Relaxed structures from a DFT study of Cd on Zn's site at the intrinsic stacking fault on (111) in ZnTe (F-43m)

They can include metastable forms and reference structures, such as a clean host or a free molecule. Learned potentials proposed many of the starting structures, and made any amorphous part.

A guest at one site (CdTe96Zn95), relaxed in r2SCAN:
192
Lattice="12.9704 -7.4884 0 0 14.9769 0 0 0 28.2747" pbc="T T T"
Te 6.484 -3.744 2.631
Te 10.808 -3.743 2.631
Te 4.324 0 2.631
Te 8.646 0 2.634
Te 2.161 3.746 2.631
Te 6.485 3.745 2.631
Te 10.807 3.744 2.631
Te 0 7.488 2.631
Te 4.323 7.489 2.634
Te 8.646 7.488 2.631
Te 2.162 11.233 2.632
Te -0.001 0 2.779
Zn 8.646 -4.992 3.514
Zn 6.485 -1.248 3.516
Zn 10.808 -1.247 3.516
Zn 4.324 2.497 3.514
Zn 8.646 2.496 3.516
Zn 2.161 6.241 3.516
Zn 6.485 6.241 3.516
Zn 0 9.985 3.514
Zn 4.323 9.985 3.516
Zn 2.184 -1.26 3.55
Zn 0 2.522 3.55
Zn 10.786 6.228 3.55
Te 8.647 -4.992 6.161
Te 2.174 -1.255 6.191
Te 6.487 -1.249 6.164
Te 10.809 -1.245 6.164
Te 0 2.511 6.191
Te 4.323 2.496 6.161
Te 8.644 2.496 6.164
Te 2.161 6.243 6.164
Te 6.483 6.239 6.164
Te 10.796 6.234 6.191
Te 0 9.986 6.162
Te 4.326 9.984 6.164
Zn 8.649 -2.496 7.045
Zn 6.484 1.247 7.045
Zn 10.808 1.251 7.045
Zn 4.321 4.993 7.045
Zn 2.163 8.739 7.045
Zn 6.487 8.735 7.045
Zn 10.807 -6.239 7.051
Zn 4.335 -2.502 7.061
Zn 2.164 1.25 7.051
Zn 0 5.006 7.061
Zn 8.635 4.986 7.061
Zn 0 12.479 7.051
Te 10.808 -6.239 9.697
Te 4.329 -2.499 9.703
Te 8.648 -2.496 9.691
Te 2.163 1.249 9.697
Te 6.485 1.248 9.691
Te 10.809 1.25 9.691
Te 0 4.999 9.703
Te 4.323 4.993 9.691
Te 8.642 4.99 9.703
Te 2.162 8.738 9.691
Te 6.486 8.736 9.691
Te 0 12.48 9.697
Zn 6.491 -3.747 10.584
Zn 10.809 -3.742 10.581
Zn 0 0.001 10.58
Zn 4.325 0 10.581
Zn 8.647 0.001 10.578
Zn 2.162 3.746 10.581
Zn 6.48 3.742 10.584
Zn 10.808 3.744 10.581
Zn 0 7.495 10.584
Zn 4.324 7.489 10.578
Zn 8.646 7.489 10.581
Zn 2.163 11.232 10.581
Te 6.487 -3.745 13.238
Te 10.808 -3.744 13.236
Te 0 0.001 13.235
Te 4.324 0.001 13.236
Te 8.647 0.001 13.233
Te 2.163 3.745 13.236
Te 6.484 3.744 13.238
Te 10.809 3.744 13.236
Te 0 7.491 13.238
Te 4.324 7.489 13.233
Te 8.647 7.49 13.236
Te 2.162 11.233 13.236
Zn 10.809 -6.24 14.126
Zn 4.324 -2.496 14.123
Zn 8.648 -2.494 14.127
Zn 2.162 1.248 14.126
Zn 6.486 1.247 14.127
Zn 10.808 1.249 14.127
Zn 0 4.993 14.123
Zn 4.323 4.994 14.127
Zn 8.647 4.993 14.123
Zn 2.163 8.737 14.127
Zn 6.485 8.736 14.127
Zn 0 12.481 14.126
Te 10.809 -6.24 16.78
Te 4.322 -2.494 16.776
Te 8.647 -2.495 16.781
Te 2.162 1.249 16.78
Te 6.486 1.249 16.781
Te 10.809 1.248 16.781
Te 0 4.991 16.776
Te 4.324 4.994 16.781
Te 8.649 4.994 16.776
Te 2.163 8.737 16.781
Te 6.485 8.737 16.781
Te 0 12.482 16.78
Zn 6.483 -3.742 17.66
Zn 10.81 -3.743 17.664
Zn 0.001 0.001 17.666
Zn 4.324 0 17.664
Zn 8.647 0.001 17.668
Zn 2.162 3.745 17.664
Zn 6.489 3.747 17.66
Zn 10.809 3.745 17.664
Zn 0.001 7.486 17.66
Zn 4.324 7.489 17.668
Zn 8.648 7.489 17.664
Zn 2.163 11.234 17.664
Te 6.477 -3.739 20.303
Te 10.808 -3.745 20.308
Te 0 0.001 20.311
Te 4.323 0.002 20.308
Te 8.647 0.001 20.313
Te 2.162 3.744 20.308
Te 6.494 3.75 20.303
Te 10.81 3.745 20.308
Te 0 7.479 20.303
Te 4.323 7.489 20.313
Te 8.648 7.49 20.308
Te 2.16 11.233 20.308
Zn 8.638 -4.986 21.175
Zn 10.808 -1.251 21.192
Zn 2.162 -1.248 21.192
Zn 6.483 -1.245 21.192
Zn 0 2.497 21.192
Zn 4.333 2.502 21.175
Zn 8.65 2.498 21.192
Zn 2.163 6.238 21.192
Zn 6.487 6.243 21.192
Zn 10.808 6.241 21.192
Zn 0 9.974 21.175
Zn 4.32 9.986 21.192
Te 8.627 -4.981 23.817
Te 10.807 -1.253 23.839
Te 2.16 -1.247 23.839
Te 6.48 -1.244 23.84
Te 0 2.496 23.839
Te 4.342 2.508 23.817
Te 8.652 2.499 23.84
Te 2.162 6.235 23.84
Te 6.489 6.245 23.84
Te 10.809 6.241 23.839
Te 0 9.963 23.817
Te 4.318 9.987 23.84
Zn 10.787 -6.227 24.688
Zn 4.321 -2.495 24.725
Zn 8.641 -2.493 24.721
Zn 10.808 1.242 24.721
Zn 2.183 1.261 24.688
Zn 6.49 1.252 24.721
Zn 0 4.991 24.725
Zn 4.329 4.996 24.721
Zn 8.649 4.994 24.725
Zn 2.161 8.731 24.721
Zn 6.48 8.74 24.721
Zn 0 12.456 24.688
Te 10.691 -6.172 27.322
Te 2.279 1.317 27.323
Te -0.001 12.345 27.323
Te 4.318 -2.493 27.374
Te 8.627 -2.481 27.369
Te 10.805 1.224 27.369
Te 6.508 1.258 27.369
Te -0.001 4.988 27.373
Te 4.343 5.008 27.369
Te 8.651 4.995 27.374
Te 2.165 8.712 27.369
Te 6.462 8.746 27.369
Zn 6.478 -3.74 28.258
Zn 10.787 -3.711 28.258
Cd 0 0 28.26
Zn 4.362 0.002 28.258
Zn 8.646 0 28.262
Zn 6.492 3.749 28.258
Zn 10.789 3.71 28.258
Zn 2.182 3.779 28.258
Zn 0 7.481 28.258
Zn 4.323 7.489 28.262
Zn 8.607 7.49 28.258
Zn 2.18 11.198 28.258
